Relaxed point defects in Sn3Si4Ge19 (C2)

Each is one defect in a periodic cell, named by the atoms that it adds and removes. Nearby atoms may have rearranged, and its site needn't be the most stable one. Unless it was free, the lattice is the bulk crystal's, which may come from another functional.

One interstitial Sn atom (Ge57Si12Sn10, charge -2), loosely relaxed in r2SCAN+rVV10:
79
Lattice="6.3864 -8.5715 0.0005 6.3864 8.5715 0.0005 -1.2764 0 16.6083" pbc="T T T"
Sn 6.367 -2.872 0.006
Sn 12.732 0.018 0.021
Ge 2.061 -1.501 0.426
Ge 8.348 1.391 0.632
Ge 8.387 -4.377 0.698
Si 10.108 2.974 1.159
Si 10.161 -2.846 1.294
Si 3.75 0.029 1.272
Ge 5.562 -6.912 1.926
Ge 5.626 -1.322 1.966
Ge 5.694 4.415 2.016
Ge 7.723 5.767 2.363
Ge 7.578 0.026 2.508
Ge 7.666 -5.76 2.58
Ge 3.209 -4.186 3.059
Ge 9.539 -1.316 3.073
Ge 1.093 -0.413 3.145
Ge 3.339 1.539 3.156
Si 11.46 0.085 3.729
Si 5.117 -2.871 3.756
Si 5.148 2.966 3.855
Ge 6.939 -4.314 4.407
Ge 6.894 1.415 4.406
Sn 5.864 6.241 4.442
Sn 9.011 -2.877 5.139
Sn 8.95 2.857 5.088
Sn 2.597 -0.037 5.19
Ge 4.576 -1.626 5.738
Ge 10.963 1.291 5.736
Ge 4.512 4.009 5.942
Ge 6.355 -5.714 6.358
Ge 6.353 -0.028 6.354
Ge 6.349 5.51 6.791
Ge 8.282 -1.341 7.11
Ge 1.815 1.459 7.157
Ge 8.343 4.26 7.198
Ge 3.896 -2.903 7.701
Ge 10.274 -0.036 7.692
Ge 3.783 2.709 7.838
Ge 5.775 -4.337 8.316
Ge 5.742 1.32 8.333
Ge 5.698 7.076 8.497
Ge 7.648 -2.87 8.92
Ge 1.205 -0.043 8.969
Ge 7.651 2.742 8.958
Ge 3.212 -1.348 9.453
Ge 9.622 1.449 9.537
Ge 3.186 4.341 9.567
Ge 5.14 -5.745 10.241
Ge 5.135 -0.068 10.262
Ge 5.089 5.644 10.371
Ge 6.929 -1.619 10.886
Ge 0.525 1.269 10.895
Ge 6.921 4.085 10.864
Sn 2.532 -2.903 11.402
Sn 8.915 -0.057 11.525
Sn 2.503 2.824 11.555
Ge 4.562 -4.332 12.179
Ge 4.568 1.369 12.194
Ge 4.535 7.066 12.282
Si 6.381 -2.891 12.841
Si -0.028 -0.022 12.824
Si 6.382 2.818 12.822
Ge 1.875 -1.372 13.375
Ge 8.242 1.464 13.533
Ge 8.231 -4.253 13.574
Ge 3.818 -5.735 14.026
Ge 3.803 -0.029 14.043
Ge 3.802 5.678 14.122
Ge 5.768 -7.074 14.608
Ge 5.775 -1.355 14.613
Ge 5.783 4.341 14.578
Si 1.284 -2.853 15.129
Si 7.648 -0.003 15.352
Si 1.245 2.833 15.366
Ge 3.047 -4.307 15.852
Ge 3.045 1.33 15.927
Ge 9.443 -1.505 15.984
Sn 5.038 2.862 16.585

One interstitial Sn atom (Ge57Si12Sn10, charge -4), relaxed in r2SCAN+rVV10:
79
Lattice="6.3864 -8.5715 0.0005 6.3864 8.5715 0.0005 -1.2764 0 16.6083" pbc="T T T"
Sn 6.405 2.951 0.084
Ge 8.547 -4.27 0.675
Ge 2.608 -1.796 0.707
Ge 8.434 1.445 0.657
Si 10.478 -2.786 1.241
Si 3.967 0.076 1.199
Si 10.181 3.062 1.151
Sn 6.613 6.901 1.631
Ge 5.583 -6.861 1.962
Ge 5.85 -1.235 1.96
Ge 5.51 4.062 2.268
Ge 3.209 -3.53 2.362
Ge 7.676 -5.693 2.483
Ge 7.804 0.044 2.583
Ge 9.718 -1.376 3.068
Ge 3.095 1.317 3.093
Ge 7.458 4.888 3.528
Si 5.11 -2.799 3.678
Si 11.633 -0.055 3.658
Si 4.987 2.495 3.985
Ge 6.894 -4.311 4.347
Ge 6.988 1.306 4.535
Ge 6.733 6.921 4.715
Sn 9 2.971 4.931
Sn 8.989 -2.901 5.071
Sn 2.46 -0.192 5.1
Ge 10.908 1.237 5.643
Ge 4.55 -1.627 5.708
Ge 4.509 4.008 5.81
Ge 6.318 -5.762 6.279
Ge 6.376 -0.128 6.403
Ge 6.274 5.534 6.653
Ge 1.839 1.462 7.041
Ge 8.327 -1.395 7.115
Ge 8.284 4.258 7.136
Ge 3.836 -2.909 7.666
Ge 10.287 -0.012 7.653
Ge 3.803 2.761 7.75
Ge 5.753 -4.338 8.22
Ge 5.751 1.352 8.296
Ge 5.663 7.047 8.439
Ge 7.639 -2.903 8.895
Ge 1.192 -0.039 8.857
Ge 7.631 2.803 8.95
Ge 3.206 -1.309 9.419
Ge 9.613 1.491 9.483
Ge 3.188 4.329 9.537
Ge 5.147 -5.715 10.159
Ge 5.128 -0.009 10.237
Ge 5.077 5.681 10.335
Ge 6.931 -1.572 10.828
Ge 0.532 1.284 10.808
Ge 6.897 4.145 10.869
Sn 2.52 -2.835 11.389
Sn 8.9 0.008 11.49
Sn 2.502 2.841 11.529
Ge 4.58 -4.264 12.068
Ge 4.589 1.432 12.188
Ge 4.525 7.121 12.242
Si -0.016 0.005 12.749
Si 6.379 -2.825 12.789
Si 6.369 2.94 12.851
Ge 1.858 -1.321 13.4
Ge 8.26 -4.168 13.525
Ge 8.223 1.565 13.476
Ge 3.871 -5.695 13.895
Ge 3.778 0.037 14.012
Ge 3.804 5.801 14.124
Ge 5.857 -6.975 14.473
Ge 5.718 -1.294 14.55
Ge 5.796 4.468 14.675
Si 1.397 -2.818 15.19
Si 7.524 0.126 15.254
Si 1.299 2.928 15.333
Ge 3.182 -4.333 15.766
Ge 9.261 -1.34 15.869
Ge 3.135 1.461 15.894
Sn 11.197 0.324 16.414
Sn 5.187 -2.837 16.581

One interstitial Sn atom (Ge57Si12Sn10, charge +1, atomic moments summing to 0.5 μB), loosely relaxed in r2SCAN+rVV10:
79
Lattice="6.3864 -8.5715 0.0005 6.3864 8.5715 0.0005 -1.2764 0 16.6083" pbc="T T T"
Sn 12.739 -0.002 0.004
Ge 8.382 1.36 0.644
Ge 8.375 -4.338 0.653
Ge 1.994 -1.485 0.66
Si 3.799 0.028 1.207
Si 10.182 2.85 1.245
Si 10.18 -2.85 1.255
Ge 5.666 -1.296 1.925
Ge 5.661 -7.054 1.991
Ge 5.659 4.372 1.968
Ge 7.632 -5.717 2.522
Ge 7.642 -0.001 2.524
Ge 7.621 5.705 2.524
Ge 3.186 -4.238 3.045
Ge 3.223 1.522 3.006
Ge 9.586 -1.373 3.071
Si 5.076 -2.877 3.626
Si 11.439 0.007 3.769
Si 5.069 2.873 3.758
Ge 6.892 -4.253 4.326
Ge 6.888 1.437 4.345
Ge 6.84 7.089 4.379
Sn 2.536 -0.052 4.933
Sn 8.944 -2.849 5.119
Sn 8.907 2.88 5.102
Ge 4.603 -1.655 5.637
Ge 10.844 1.268 5.724
Ge 4.571 4.179 5.709
Ge 6.043 -5.51 6.236
Ge 6.404 0.043 6.294
Ge 6.327 5.75 6.374
Ge 8.275 -1.316 7.116
Sn 1.65 1.687 7.064
Ge 8.273 4.45 7.082
Ge 3.944 0.298 7.352
Ge 3.846 -2.828 7.72
Ge 10.229 0.023 7.736
Ge 3.968 2.983 7.737
Ge 5.668 7.084 8.344
Ge 5.695 -4.285 8.351
Ge 5.959 1.5 8.403
Ge 7.605 -2.841 8.901
Ge 1.117 -0.026 8.999
Ge 7.765 3.012 8.975
Ge 3.205 -1.238 9.494
Ge 9.63 1.564 9.54
Ge 3.177 4.416 9.565
Ge 5.155 -5.704 10.297
Ge 5.192 0.029 10.312
Ge 5.101 5.714 10.304
Ge 6.94 -1.585 10.885
Ge 0.507 1.275 10.947
Ge 6.926 4.199 10.927
Sn 2.536 -2.806 11.503
Sn 8.907 0.013 11.502
Sn 2.509 2.83 11.513
Ge 4.547 -4.284 12.216
Ge 4.572 1.435 12.232
Ge 4.556 7.145 12.229
Si 6.385 -2.859 12.836
Si -0.016 0.004 12.895
Si 6.389 2.875 12.854
Ge 8.238 -4.226 13.529
Ge 8.239 1.495 13.534
Ge 1.854 -1.357 13.551
Ge 3.808 0.005 14.047
Ge 3.805 -5.706 14.051
Ge 3.801 5.716 14.055
Ge 5.759 -7.035 14.641
Ge 5.776 -1.325 14.593
Ge 5.774 4.396 14.618
Si 7.649 0.001 15.338
Si 1.255 2.872 15.34
Si 1.264 -2.847 15.353
Ge 3.058 -4.353 15.941
Ge 9.442 -1.498 15.94
Ge 3.061 1.379 15.908
Sn 5.083 -2.851 16.574
Sn 5.085 2.856 16.591

One interstitial Sn atom (Ge57Si12Sn10, charge -1, atomic moments summing to 0.4 μB), loosely relaxed in r2SCAN+rVV10:
79
Lattice="6.3864 -8.5715 0.0005 6.3864 8.5715 0.0005 -1.2764 0 16.6083" pbc="T T T"
Sn 6.365 -2.87 -0.001
Sn 12.736 0.025 0.002
Ge 2.069 -1.479 0.451
Ge 8.359 1.379 0.641
Ge 8.391 -4.365 0.689
Si 10.109 2.972 1.165
Si 10.167 -2.839 1.289
Si 3.783 0.035 1.27
Ge 5.582 -6.896 1.896
Ge 5.64 -1.33 1.968
Ge 5.68 4.401 2.019
Ge 7.729 5.744 2.355
Ge 7.584 0.027 2.522
Ge 7.671 -5.744 2.573
Ge 3.216 -4.198 3.071
Ge 9.535 -1.328 3.084
Ge 1.059 -0.416 3.152
Ge 3.312 1.518 3.163
Si 11.424 0.125 3.688
Si 5.113 -2.869 3.761
Si 5.125 2.938 3.851
Ge 6.932 -4.316 4.411
Ge 6.885 1.411 4.415
Sn 5.863 6.237 4.401
Sn 8.946 2.843 5.099
Sn 8.996 -2.886 5.153
Sn 2.579 -0.054 5.201
Ge 4.57 -1.628 5.744
Ge 10.955 1.275 5.737
Ge 4.51 4.01 5.939
Ge 6.348 -5.724 6.357
Ge 6.34 -0.026 6.361
Ge 6.357 5.502 6.763
Ge 8.27 -1.339 7.115
Ge 1.817 1.465 7.156
Ge 8.349 4.258 7.204
Ge 3.894 -2.901 7.712
Ge 10.266 -0.041 7.701
Ge 3.786 2.712 7.838
Ge 5.767 -4.347 8.316
Ge 5.741 1.324 8.342
Ge 5.697 7.067 8.474
Ge 7.637 -2.877 8.917
Ge 1.2 -0.049 8.957
Ge 7.649 2.746 8.966
Ge 3.209 -1.347 9.467
Ge 9.622 1.452 9.54
Ge 3.186 4.347 9.559
Ge 5.142 -5.75 10.244
Ge 5.134 -0.065 10.27
Ge 5.094 5.649 10.358
Ge 6.927 -1.622 10.886
Ge 0.53 1.263 10.887
Ge 6.925 4.091 10.872
Sn 2.533 -2.899 11.42
Sn 8.915 -0.062 11.522
Sn 2.502 2.824 11.543
Ge 4.565 -4.332 12.179
Ge 4.567 1.378 12.194
Ge 4.548 7.074 12.272
Si 6.384 -2.893 12.843
Si -0.018 -0.018 12.824
Si 6.385 2.821 12.828
Ge 1.878 -1.364 13.397
Ge 8.243 1.459 13.531
Ge 8.239 -4.252 13.568
Ge 3.814 -5.733 14.024
Ge 3.809 -0.019 14.044
Ge 3.806 5.682 14.108
Ge 5.774 -7.061 14.599
Ge 5.777 -1.354 14.609
Ge 5.785 4.352 14.585
Si 1.286 -2.846 15.157
Si 7.651 -0.01 15.351
Si 1.257 2.839 15.366
Ge 3.049 -4.309 15.855
Ge 3.066 1.347 15.931
Ge 9.449 -1.504 15.974
Sn 5.065 2.867 16.595

One interstitial Sn atom (Ge57Si12Sn10, charge -3, atomic moments summing to 0.5 μB), relaxed in r2SCAN+rVV10:
79
Lattice="6.3864 -8.5715 0.0005 6.3864 8.5715 0.0005 -1.2764 0 16.6083" pbc="T T T"
Sn 6.416 2.918 0.023
Ge 8.467 -4.308 0.669
Ge 2.631 -1.827 0.718
Ge 8.439 1.426 0.67
Si 3.966 0.067 1.194
Si 10.186 3.03 1.172
Si 10.336 -2.807 1.275
Sn 6.663 6.933 1.688
Ge 5.574 -6.911 1.986
Ge 5.845 -1.239 1.963
Ge 5.568 4.16 2.146
Ge 3.232 -3.554 2.38
Ge 7.651 -5.722 2.5
Ge 7.771 0.061 2.591
Ge 9.662 -1.368 3.107
Ge 3.12 1.347 3.07
Ge 7.491 4.846 3.565
Si 5.114 -2.795 3.683
Si 11.533 -0.01 3.749
Si 4.991 2.609 3.894
Ge 6.876 -4.323 4.353
Ge 6.956 1.358 4.515
Ge 6.762 6.981 4.635
Sn 9.021 2.953 4.949
Sn 8.944 -2.894 5.099
Sn 2.484 -0.151 5.087
Ge 4.541 -1.626 5.709
Ge 10.893 1.257 5.735
Ge 4.505 4.053 5.774
Ge 6.32 -5.749 6.301
Ge 6.343 -0.092 6.381
Ge 6.276 5.584 6.588
Ge 1.847 1.482 7.039
Ge 8.29 -1.364 7.115
Ge 8.272 4.281 7.114
Ge 3.83 -2.906 7.668
Ge 10.265 -0.026 7.702
Ge 3.812 2.793 7.723
Ge 5.748 -4.329 8.238
Ge 5.738 1.368 8.285
Ge 5.676 7.047 8.433
Ge 7.628 -2.884 8.897
Ge 1.196 -0.025 8.852
Ge 7.62 2.816 8.925
Ge 3.2 -1.305 9.416
Ge 9.595 1.506 9.5
Ge 3.191 4.351 9.519
Ge 5.144 -5.719 10.168
Ge 5.123 -0.004 10.222
Ge 5.096 5.669 10.336
Ge 6.92 -1.569 10.831
Ge 0.535 1.282 10.81
Ge 6.915 4.124 10.873
Sn 2.523 -2.838 11.384
Sn 8.901 -0.006 11.493
Sn 2.51 2.844 11.51
Ge 4.579 -4.264 12.071
Ge 4.589 1.424 12.178
Ge 4.542 7.119 12.236
Si 6.381 -2.83 12.791
Si 0.006 -0.006 12.754
Si 6.395 2.891 12.849
Ge 1.879 -1.339 13.409
Ge 8.259 -4.18 13.513
Ge 8.248 1.509 13.513
Ge 3.868 -5.699 13.892
Ge 3.8 0.027 14.009
Ge 3.822 5.761 14.099
Ge 5.855 -6.968 14.458
Ge 5.742 -1.309 14.563
Ge 5.822 4.443 14.635
Si 1.403 -2.841 15.194
Si 7.581 0.06 15.313
Si 1.301 2.919 15.325
Ge 3.177 -4.365 15.778
Ge 9.353 -1.408 15.903
Ge 3.125 1.442 15.884
Sn 11.257 0.312 16.421
Sn 5.147 -2.838 16.578

One interstitial Ge atom (Ge58Si12Sn9, charge -2), loosely relaxed in r2SCAN+rVV10:
79
Lattice="6.3864 -8.5715 0.0005 6.3864 8.5715 0.0005 -1.2764 0 16.6083" pbc="T T T"
Sn 6.406 -2.854 0.027
Sn 0.008 -0.007 0.018
Ge 8.396 -4.429 0.62
Ge 2.041 -1.508 0.644
Ge 8.444 1.342 0.672
Si 10.206 -2.966 1.165
Si 10.246 2.85 1.246
Si 3.834 0.004 1.256
Ge 5.702 -7.052 2.023
Ge 5.742 -1.289 2.007
Ge 5.713 4.35 1.962
Ge 7.688 5.693 2.522
Ge 7.655 -5.71 2.568
Ge 7.726 0.026 2.599
Ge 9.703 -1.439 2.949
Ge 3.291 -4.173 3.01
Ge 3.21 1.484 3.07
Si 5.046 2.879 3.745
Si 5.132 -2.801 3.768
Si 11.47 0.021 3.796
Ge 6.954 -4.236 4.404
Ge 6.894 1.533 4.385
Ge 6.948 7.126 4.37
Sn 9.015 -2.808 5.094
Sn 2.586 0.035 5.141
Sn 8.982 3.022 5.087
Ge 9.622 0.571 5.287
Ge 4.598 -1.531 5.744
Ge 4.6 4.173 5.737
Ge 5.801 -7.857 6.145
Ge 6.424 0.036 6.338
Ge 6.399 5.74 6.342
Ge 6.423 -5.561 6.412
Ge 2.016 1.669 7.135
Ge 8.323 4.462 7.139
Ge 8.301 -1.358 7.163
Ge 3.918 -2.795 7.727
Ge 10.285 0.033 7.727
Ge 3.999 2.914 7.74
Ge 5.831 1.397 8.311
Ge 5.78 7.103 8.327
Ge 5.763 -4.28 8.379
Ge 1.284 0.053 8.856
Ge 7.69 2.871 8.905
Ge 7.646 -2.88 8.969
Ge 3.242 -1.271 9.505
Ge 9.627 1.55 9.52
Ge 3.262 4.402 9.538
Ge 5.171 -5.739 10.27
Ge 5.202 0.002 10.254
Ge 5.217 5.669 10.264
Ge 6.967 -1.58 10.904
Ge 0.574 1.263 10.858
Ge 6.978 4.102 10.893
Sn 2.571 -2.865 11.463
Sn 8.956 -0.008 11.492
Sn 2.568 2.833 11.488
Ge 4.607 -4.315 12.199
Ge 4.617 1.394 12.205
Ge 4.606 7.088 12.17
Si 0.025 -0.036 12.804
Si 6.449 2.825 12.844
Si 6.427 -2.87 12.852
Ge 8.282 -4.254 13.526
Ge 1.896 -1.393 13.504
Ge 8.294 1.454 13.548
Ge 3.852 -5.719 14.049
Ge 3.856 -0.025 14.044
Ge 3.86 5.694 14.028
Ge 5.795 -7.101 14.585
Ge 5.82 -1.356 14.633
Ge 5.822 4.358 14.602
Si 1.308 -2.865 15.327
Si 1.278 2.803 15.31
Si 7.711 -0.031 15.363
Ge 3.113 -4.355 15.939
Ge 9.506 -1.54 15.926
Ge 3.102 1.341 15.927
Sn 5.142 2.826 16.596

One interstitial Ge atom (Ge58Si12Sn9, charge -4), loosely relaxed in r2SCAN+rVV10:
79
Lattice="6.3864 -8.5715 0.0005 6.3864 8.5715 0.0005 -1.2764 0 16.6083" pbc="T T T"
Sn 12.729 0 0.029
Sn 6.345 2.829 0.042
Ge 8.387 -4.387 0.649
Ge 1.951 -1.57 0.619
Ge 8.365 1.305 0.664
Si 10.193 -2.886 1.22
Si 3.758 -0.101 1.181
Si 10.151 2.845 1.255
Ge 5.694 -6.976 1.997
Ge 5.632 -1.378 1.986
Ge 5.645 4.37 2.042
Ge 7.64 -5.629 2.618
Ge 7.628 -0.068 2.562
Ge 7.615 5.708 2.568
Ge 3.234 1.464 2.932
Ge 9.601 -1.405 3.031
Ge 3.162 -4.253 3.087
Si 11.439 0.037 3.716
Si 5.042 -2.904 3.754
Si 4.971 2.9 3.838
Ge 6.853 1.41 4.361
Ge 6.931 7.239 4.36
Ge 7.038 -4.058 4.498
Sn 2.598 0.067 5.067
Sn 8.903 2.858 5.151
Ge 3.062 3.633 5.208
Sn 9.955 -2.43 5.4
Ge 4.534 -1.571 5.714
Ge 10.891 1.249 5.737
Ge 5.739 3.565 6.146
Ge 6.3 -5.699 6.27
Ge 6.346 -0.011 6.327
Ge 6.287 5.923 6.339
Ge 8.245 -1.338 7.069
Ge 1.821 1.515 7.114
Ge 8.316 4.535 7.124
Ge 3.796 2.898 7.638
Ge 3.947 -2.841 7.725
Ge 10.177 0.032 7.743
Ge 5.754 -4.378 8.294
Ge 5.686 1.381 8.293
Ge 5.703 7.167 8.35
Ge 7.59 2.899 8.833
Ge 7.603 -2.882 8.861
Ge 1.207 -0.015 8.933
Ge 3.202 -1.326 9.505
Ge 9.54 1.578 9.511
Ge 3.174 4.388 9.477
Ge 5.159 -0.058 10.238
Ge 5.107 5.676 10.229
Ge 5.114 -5.73 10.254
Ge 6.889 4.105 10.845
Ge 6.91 -1.649 10.864
Ge 0.511 1.268 10.882
Sn 2.496 -2.886 11.463
Sn 8.882 -0.038 11.456
Sn 2.511 2.836 11.459
Ge 4.542 -4.329 12.202
Ge 4.544 1.355 12.155
Ge 4.541 7.089 12.175
Si 6.384 -2.904 12.83
Si -0.026 -0.03 12.828
Si 6.348 2.81 12.8
Ge 8.234 -4.28 13.527
Ge 1.832 -1.408 13.512
Ge 8.218 1.441 13.501
Ge 3.789 -5.751 14.044
Ge 3.799 -0.029 14.022
Ge 3.797 5.69 14.038
Ge 5.762 -7.09 14.616
Ge 5.758 -1.375 14.592
Ge 5.737 4.307 14.597
Si 1.216 -2.91 15.307
Si 7.631 -0.027 15.328
Si 1.265 2.813 15.347
Ge 3.033 -4.384 15.929
Ge 9.45 -1.516 15.923
Ge 3.062 1.309 15.927
Sn 5.075 -2.888 16.601

One interstitial Ge atom (Ge58Si12Sn9, charge -1, atomic moments summing to 0.4 μB), loosely relaxed in r2SCAN+rVV10:
79
Lattice="6.3864 -8.5715 0.0005 6.3864 8.5715 0.0005 -1.2764 0 16.6083" pbc="T T T"
Sn 6.406 -2.849 0.021
Sn 0.014 -0.007 0.002
Ge 8.403 -4.406 0.629
Ge 2.047 -1.501 0.64
Ge 8.443 1.348 0.667
Si 10.216 -2.933 1.178
Si 10.246 2.852 1.244
Si 3.838 0.008 1.251
Ge 5.709 -7.052 2.006
Ge 5.736 -1.291 2.003
Ge 5.716 4.365 1.966
Ge 7.699 5.696 2.516
Ge 7.663 -5.712 2.56
Ge 7.71 0.035 2.592
Ge 3.289 -4.189 3.021
Ge 9.662 -1.44 2.986
Ge 3.221 1.486 3.065
Si 5.053 2.883 3.741
Si 5.129 -2.812 3.765
Si 11.496 -0.026 3.754
Ge 6.941 -4.26 4.396
Ge 6.9 1.536 4.388
Ge 6.984 7.12 4.372
Sn 8.999 -2.843 5.113
Sn 2.611 0.04 5.14
Sn 8.995 3 5.101
Ge 9.637 0.529 5.307
Ge 4.6 -1.543 5.743
Ge 4.601 4.158 5.738
Ge 5.776 -7.915 6.148
Ge 6.408 0.036 6.334
Ge 6.397 5.729 6.332
Ge 6.4 -5.59 6.396
Ge 2.007 1.671 7.126
Ge 8.324 4.456 7.139
Ge 8.267 -1.374 7.155
Ge 3.918 -2.801 7.729
Ge 3.993 2.908 7.744
Ge 10.255 -0.021 7.775
Ge 5.825 1.392 8.31
Ge 5.803 7.091 8.32
Ge 5.76 -4.292 8.368
Ge 1.29 0.054 8.86
Ge 7.677 2.877 8.903
Ge 7.641 -2.886 8.973
Ge 3.249 -1.268 9.505
Ge 9.623 1.561 9.525
Ge 3.263 4.406 9.535
Ge 5.173 -5.733 10.271
Ge 5.204 0.004 10.258
Ge 5.205 5.687 10.274
Ge 6.967 -1.577 10.905
Ge 0.577 1.268 10.859
Ge 6.976 4.118 10.887
Sn 2.569 -2.854 11.464
Sn 8.953 -0.004 11.498
Sn 2.568 2.837 11.486
Ge 4.605 -4.305 12.196
Ge 4.619 1.403 12.203
Ge 4.611 7.109 12.183
Si 0.036 -0.022 12.815
Si 6.444 2.84 12.842
Si 6.426 -2.866 12.851
Ge 8.284 -4.247 13.522
Ge 1.903 -1.385 13.51
Ge 8.291 1.469 13.543
Ge 3.853 -5.713 14.045
Ge 3.859 -0.014 14.042
Ge 3.858 5.702 14.029
Ge 5.803 -7.079 14.588
Ge 5.819 -1.348 14.627
Ge 5.822 4.369 14.605
Si 1.312 -2.86 15.327
Si 1.289 2.822 15.317
Si 7.707 -0.02 15.354
Ge 3.116 -4.352 15.938
Ge 9.503 -1.524 15.921
Ge 3.107 1.35 15.927
Sn 5.142 2.837 16.598

One interstitial Ge atom (Ge58Si12Sn9, charge -3, atomic moments summing to 0.5 μB), loosely relaxed in r2SCAN+rVV10:
79
Lattice="6.3864 -8.5715 0.0005 6.3864 8.5715 0.0005 -1.2764 0 16.6083" pbc="T T T"
Sn 12.719 0.002 0.018
Sn 6.335 2.835 0.03
Ge 8.379 -4.38 0.644
Ge 1.94 -1.566 0.611
Ge 8.359 1.32 0.656
Si 10.176 -2.874 1.234
Si 3.75 -0.092 1.169
Si 10.143 2.855 1.248
Ge 5.673 -6.982 1.985
Ge 5.622 -1.368 1.979
Ge 5.634 4.37 2.034
Ge 7.614 -0.054 2.54
Ge 7.621 -5.641 2.595
Ge 7.608 5.712 2.562
Ge 3.19 1.436 2.935
Ge 3.164 -4.24 3.081
Ge 9.583 -1.388 3.051
Si 5.053 -2.901 3.746
Si 11.431 0.05 3.717
Si 4.98 2.831 3.782
Ge 6.879 1.397 4.374
Ge 6.909 7.231 4.352
Ge 7.066 -4.059 4.46
Sn 2.584 0.043 5.083
Sn 8.914 2.875 5.146
Ge 3.094 3.539 5.26
Sn 9.867 -2.492 5.401
Ge 4.53 -1.59 5.713
Ge 10.909 1.283 5.734
Ge 5.745 3.525 6.112
Ge 6.333 -5.68 6.273
Ge 6.343 -0.032 6.325
Ge 6.239 5.913 6.316
Ge 8.261 -1.312 7.102
Ge 1.826 1.502 7.128
Ge 8.271 4.517 7.13
Ge 3.912 -2.852 7.719
Ge 10.204 0.051 7.744
Ge 3.829 2.846 7.688
Ge 5.753 -4.361 8.284
Ge 5.735 1.355 8.307
Ge 5.713 7.163 8.343
Ge 7.606 -2.87 8.869
Ge 1.216 -0.017 8.948
Ge 7.622 2.881 8.862
Ge 3.21 -1.326 9.506
Ge 9.571 1.575 9.529
Ge 3.185 4.395 9.473
Ge 5.117 5.685 10.231
Ge 5.135 -5.717 10.254
Ge 5.159 -0.056 10.255
Ge 6.896 4.108 10.849
Ge 6.919 -1.637 10.872
Ge 0.524 1.277 10.886
Sn 2.501 -2.884 11.467
Sn 8.892 -0.034 11.467
Sn 2.519 2.848 11.462
Ge 4.549 -4.321 12.201
Ge 4.549 1.369 12.161
Ge 4.546 7.094 12.181
Si 6.384 -2.893 12.836
Si -0.023 -0.022 12.827
Si 6.354 2.819 12.804
Ge 8.236 -4.268 13.524
Ge 1.834 -1.399 13.508
Ge 8.222 1.45 13.505
Ge 3.792 -5.743 14.041
Ge 3.797 -0.021 14.021
Ge 3.797 5.696 14.043
Ge 5.759 -7.083 14.613
Ge 5.757 -1.363 14.594
Ge 5.737 4.315 14.597
Si 1.217 -2.902 15.301
Si 7.629 -0.018 15.327
Si 1.258 2.825 15.339
Ge 3.032 -4.376 15.924
Ge 9.439 -1.512 15.929
Ge 3.052 1.322 15.919
Sn 5.07 -2.881 16.596

One interstitial Si atom (Ge57Si13Sn9, charge +2), loosely relaxed in r2SCAN+rVV10:
79
Lattice="6.3864 -8.5715 0.0005 6.3864 8.5715 0.0005 -1.2764 0 16.6083" pbc="T T T"
Ge 8.385 -4.33 0.648
Ge 8.385 1.38 0.642
Ge 1.995 -1.48 0.665
Si 10.188 -2.836 1.244
Si 3.807 0.015 1.231
Si 10.193 2.865 1.24
Ge 5.679 -7.039 1.977
Ge 5.68 -1.309 1.964
Ge 5.674 4.401 1.974
Ge 7.638 -5.692 2.525
Ge 7.647 0.019 2.526
Ge 7.645 5.726 2.54
Ge 3.201 -4.227 3.05
Ge 3.223 1.533 3.021
Ge 9.594 -1.346 3.051
Si 5.09 -2.885 3.688
Si 11.45 0.021 3.754
Si 5.08 2.888 3.751
Ge 6.907 -4.298 4.393
Ge 6.913 1.456 4.357
Ge 6.844 7.106 4.388
Sn 2.471 0.051 5.016
Sn 8.933 -2.822 5.087
Sn 8.965 2.875 5.108
Ge 4.545 -1.583 5.656
Ge 10.919 1.276 5.731
Ge 4.522 4.169 5.7
Ge 6.296 -5.693 6.328
Ge 6.403 0.034 6.294
Ge 6.3 5.732 6.357
Ge 8.276 -1.311 7.102
Si 1.821 1.592 7.073
Ge 8.25 4.444 7.055
Ge 3.867 0.07 7.637
Ge 3.848 -2.872 7.718
Ge 10.236 0.029 7.708
Ge 3.813 2.941 7.69
Ge 5.747 -4.316 8.306
Ge 5.859 1.525 8.337
Ge 5.705 7.111 8.304
Ge 7.601 -2.826 8.893
Ge 1.175 0.037 8.894
Ge 7.73 2.993 8.936
Ge 9.605 1.553 9.51
Ge 3.173 4.434 9.526
Ge 3.136 -1.389 9.639
Ge 5.13 -5.702 10.247
Ge 5.156 0.023 10.302
Ge 5.116 5.731 10.256
Ge 6.935 -1.575 10.872
Ge 0.53 1.307 10.874
Ge 6.88 4.156 10.895
Sn 8.893 0.028 11.492
Sn 2.505 2.88 11.498
Sn 2.482 -2.924 11.636
Ge 4.584 -4.322 12.216
Ge 4.539 1.444 12.222
Ge 4.537 7.138 12.194
Si 6.378 -2.844 12.836
Si -0.022 0.007 12.82
Si 6.373 2.86 12.849
Ge 8.238 -4.21 13.531
Ge 8.238 1.5 13.532
Ge 1.833 -1.331 13.57
Ge 3.804 5.729 14.045
Ge 3.812 -5.715 14.063
Ge 3.803 0.012 14.054
Ge 5.776 -7.047 14.608
Ge 5.77 -1.317 14.6
Ge 5.767 4.4 14.605
Si 7.648 0.011 15.337
Si 1.259 2.872 15.337
Si 1.254 -2.844 15.356
Ge 3.064 -4.335 15.935
Ge 9.451 -1.481 15.931
Ge 3.069 1.386 15.928
Sn 5.088 -2.842 16.587
Sn 11.474 0.007 16.598
Sn 5.09 2.878 16.596
